Relaxed structures: I4/mcm TlInSe2(211) on C2/m Ga2O3(100)

1 cell of TlInSe2(211) on 4 of Ga2O3(100), with [1-1-1] along [011]; the film is strained by +3.3% and −2.4% in the plane and −0.3% along its normal. The learned potential PET-MAD placed the film on the substrate, for up to three pairs of terminations. DFT then relaxed up to 6 Å on each side of the interface, with the rest of the substrate held and the rest of the film rigid, and the same atoms of each slab alone.

The strained slab of I4/mcm TlInSe2(211) alone (14 In, 28 Se and 14 Tl atoms), relaxed in r2SCAN+rVV10:
56
Lattice="3.0397 5.807 0 -9.119 5.807 0 0 0 33.6" pbc="T T F"
Tl -4.376 6.195 6.642
Se -1.402 0.929 6.799
Se -6.382 8.593 7.173
Se -2.434 8.663 7.229
In 0.27 2.795 7.366
Se -1.427 4.683 7.865
In -3 2.579 8.012
Tl -7.594 5.204 7.955
Tl 1.609 5.211 9.702
In -2.924 8 9.721
Se -4.476 5.886 9.884
Se 0.6 1.962 10.361
Se -0.46 7.746 10.533
Se -4.502 9.66 10.992
Tl -1.499 4.615 11.182
In -6.039 7.542 11.182
In 0.025 1.296 12.841
Tl -4.557 4.228 12.827
Se 1.485 5.022 13.058
Se -2.543 6.88 13.555
Se -6.612 6.886 13.688
Se -1.52 2.936 14.184
In -0.06 6.661 14.401
Tl -4.608 9.541 14.417
Tl 1.409 3.318 16.012
In -3.128 6.193 16.026
Se -4.708 4.112 16.243
Se -8.736 5.97 16.739
Se -0.646 5.976 16.872
Se -4.672 7.832 17.369
Tl -1.681 2.825 17.602
In -6.253 5.751 17.585
Tl -1.743 8.215 19.196
In -6.281 11.09 19.21
Se 1.259 3.202 19.427
Se -2.769 5.06 19.923
Se -6.838 5.066 20.056
Se -1.746 1.116 20.553
In -0.286 4.841 20.77
Tl -4.834 7.721 20.786
In -3.354 4.373 22.394
Tl -7.936 7.305 22.38
Se -1.859 8.078 22.606
Se -5.9 9.978 23.067
Se -0.878 4.15 23.236
Se -4.904 6.04 23.693
Tl 1.158 6.67 23.914
In -3.431 9.754 23.869
Tl -1.797 6.75 25.633
In -6.398 9.312 25.589
Se -7.986 7.229 25.713
In -0.562 3.322 26.215
Se -3.921 9.067 26.363
Se -3.027 3.309 26.459
Se 1.133 5.17 26.795
Tl -5.005 5.706 26.988
